Relaxed structures from a DFT study of Ni on Al's site paired with one Al vacancy in NiAl (Pm-3m)

They can include metastable forms and reference structures, such as a clean host or a free molecule. Learned potentials proposed many of the starting structures, and made any amorphous part.

A periodic cell (Al52Ni55), relaxed in r2SCAN:
107
Lattice="8.5913 8.5913 0 8.5913 0 8.5913 8.5913 0 -8.5913" pbc="T T T"
Ni 9.947 1.398 -7.156
Al 12.938 4.164 -7.19
Al 15.74 7.158 -7.162
Ni 11.427 2.847 -5.752
Ni 14.307 5.705 -5.751
Ni 17.191 5.744 -5.733
Ni 17.142 8.57 -5.704
Ni 14.413 2.958 -5.603
Al 10.021 1.42 -4.367
Al 12.905 1.451 -4.373
Al 7.16 1.421 -4.295
Al 10.031 4.287 -4.294
Al 12.857 4.298 -4.301
Al 15.781 4.344 -4.274
Al 12.878 7.159 -4.306
Al 15.742 7.163 -4.293
Al 18.633 7.179 -4.298
Ni 8.581 0.018 -2.854
Ni 11.464 0.025 -2.878
Ni 11.446 2.846 -2.884
Ni 14.32 2.882 -2.881
Ni 17.173 2.884 -2.88
Ni 8.597 5.719 -2.863
Ni 14.308 5.732 -2.87
Ni 17.195 5.749 -2.851
Ni 14.322 8.579 -2.876
Ni 8.571 2.841 -2.837
Ni 11.458 5.742 -2.846
Al 12.896 7.188 -1.455
Al 10.017 1.426 -1.439
Al 12.891 1.44 -1.441
Al 15.734 1.44 -1.443
Ni 4.368 1.495 -1.431
Al 7 1.478 -1.379
Al 7.145 4.275 -1.401
Al 10.029 4.294 -1.435
Al 12.878 4.292 -1.431
Al 15.75 4.305 -1.429
Al 18.618 4.306 -1.432
Al 10.025 7.163 -1.429
Al 15.749 7.17 -1.427
Al 18.623 7.171 -1.422
Al 21.471 7.156 -1.436
Ni 8.55 0.045 -0.004
Ni 11.461 0.003 0.002
Ni 8.607 2.855 -0.003
Ni 11.437 2.86 0.002
Ni 14.329 2.87 0
Ni 17.163 2.883 -0.011
Ni 19.971 2.869 0.014
Ni 8.597 5.734 0.001
Ni 14.305 5.737 -0.014
Ni 17.189 5.729 0.002
Ni 20.082 5.69 0.005
Ni 22.892 5.74 -0.008
Ni 11.46 5.755 0.012
Ni 14.289 8.509 0.032
Ni 22.91 8.579 -0.001
Al 3.069 0.369 0.178
Al 10.012 1.429 1.434
Al 12.897 1.437 1.436
Al 15.805 1.43 1.426
Al 7.038 1.484 1.406
Al 18.606 4.248 1.431
Al 7.145 4.286 1.396
Al 10.025 4.303 1.431
Al 12.888 4.285 1.434
Al 15.744 4.301 1.427
Al 10.003 7.218 1.441
Al 15.761 7.154 1.434
Al 18.616 7.162 1.42
Al 21.473 7.154 1.432
Ni 4.505 1.619 1.467
Al 12.949 7.095 1.498
Ni 2.927 0.011 2.805
Ni 8.568 2.872 2.841
Ni 11.442 5.738 2.848
Ni 20.047 5.711 2.839
Ni 8.574 0.008 2.855
Ni 11.463 0.012 2.862
Ni 14.313 0.003 2.867
Ni 11.447 2.859 2.871
Ni 14.328 2.858 2.874
Ni 17.164 2.886 2.884
Ni 14.347 5.7 2.902
Ni 17.197 5.723 2.855
Ni 14.34 8.567 2.878
Al 7.171 1.423 4.304
Al 10.013 1.438 4.286
Al 10.028 4.303 4.294
Al 12.87 4.298 4.29
Al 15.777 4.299 4.298
Al 12.885 7.157 4.301
Al 15.755 7.154 4.306
Al 18.622 7.167 4.292
Al 12.886 1.435 4.356
Ni 14.36 2.906 5.644
Ni 8.602 0.004 5.741
Ni 11.438 2.869 5.718
Ni 11.472 5.715 5.744
Ni 14.31 8.59 5.711
Ni 11.434 0.02 5.75
Ni 14.302 5.688 5.76
Al 9.982 1.487 7.142
Al 15.744 7.156 7.149
Al 12.93 4.134 7.214
Ni 17.156 8.575 8.541

A periodic cell (Al52Ni55), relaxed in r2SCAN:
107
Lattice="8.5913 8.5913 0 8.5913 0 8.5913 8.5913 0 -8.5913" pbc="T T T"
Ni 10.026 1.437 -7.166
Al 12.888 4.298 -7.189
Al 15.735 7.146 -7.171
Ni 11.462 2.873 -5.725
Ni 14.314 5.725 -5.727
Ni 17.173 8.584 -5.721
Al 10.021 1.432 -4.355
Al 7.143 1.442 -4.283
Al 12.889 1.432 -4.294
Al 10.022 4.3 -4.294
Al 12.881 4.292 -4.305
Al 15.751 4.295 -4.299
Al 18.622 7.146 -4.283
Al 12.884 7.162 -4.299
Al 15.753 7.164 -4.301
Ni 8.596 0.007 -2.87
Ni 11.449 0.005 -2.868
Ni 8.594 2.86 -2.868
Ni 11.45 2.861 -2.87
Ni 14.315 2.871 -2.864
Ni 11.46 5.726 -2.864
Ni 14.314 5.725 -2.862
Ni 17.179 5.725 -2.862
Ni 14.314 8.59 -2.862
Al 7.15 1.44 -1.434
Al 10.023 1.433 -1.438
Al 12.885 1.43 -1.434
Al 15.746 1.433 -1.437
Al 4.296 1.46 -1.436
Al 7.133 4.296 -1.433
Al 10.019 4.296 -1.434
Al 12.883 4.294 -1.431
Al 15.757 4.292 -1.429
Al 18.641 4.299 -1.436
Al 21.476 7.135 -1.433
Al 10.022 7.157 -1.437
Al 12.881 7.168 -1.429
Al 15.751 7.162 -1.432
Al 18.621 7.153 -1.434
Ni 5.718 0.01 0.001
Ni 8.59 0.001 -0.002
Ni 14.32 0.005 0.002
Ni 5.706 2.875 -0.013
Ni 8.586 2.868 -0.005
Ni 11.456 2.866 -0.004
Ni 14.322 2.861 0.002
Ni 17.177 2.873 -0.01
Ni 8.594 5.731 0.002
Ni 11.45 5.733 0.002
Ni 14.316 5.726 -0.008
Ni 17.191 5.72 0.001
Ni 20.056 5.708 -0.013
Ni 11.462 8.588 -0.01
Ni 20.048 8.589 -0.005
Al 4.235 1.44 1.423
Al 7.144 1.443 1.42
Al 10.022 1.433 1.43
Al 12.89 1.433 1.429
Al 15.807 1.432 1.431
Al 18.62 4.237 1.423
Al 7.15 4.296 1.422
Al 10.023 4.3 1.429
Al 12.885 4.296 1.433
Al 15.746 4.3 1.43
Al 18.623 7.146 1.42
Al 10.021 7.218 1.431
Al 12.889 7.157 1.43
Al 15.75 7.161 1.43
Al 21.477 7.152 1.422
Ni 5.721 0.009 2.854
Ni 8.591 0.002 2.861
Ni 11.454 0.001 2.861
Ni 14.322 0.007 2.855
Ni 5.718 2.861 2.853
Ni 8.59 2.865 2.861
Ni 11.457 2.868 2.865
Ni 14.32 2.86 2.858
Ni 17.171 2.873 2.872
Ni 8.596 5.733 2.855
Ni 11.449 5.731 2.858
Ni 14.316 5.726 2.868
Ni 17.189 5.723 2.854
Ni 20.042 5.72 2.853
Ni 11.462 8.582 2.872
Al 7.159 1.433 4.293
Al 10.032 1.443 4.308
Al 12.885 1.44 4.301
Al 10.029 4.296 4.301
Al 12.885 4.296 4.318
Al 15.746 4.293 4.297
Al 12.882 7.157 4.297
Al 15.743 7.154 4.3
Al 18.613 7.161 4.293
Ni 8.598 0.009 5.731
Ni 11.45 0.01 5.734
Ni 8.599 2.861 5.734
Ni 11.464 2.875 5.746
Ni 14.299 2.886 5.744
Ni 11.475 5.71 5.744
Ni 14.305 5.716 5.738
Ni 17.175 5.726 5.727
Ni 14.315 8.586 5.728
Al 10.029 1.44 7.217
Al 15.746 7.157 7.161
Ni 11.48 2.891 8.563
Ni 14.299 5.71 8.568
Ni 17.17 8.581 8.581
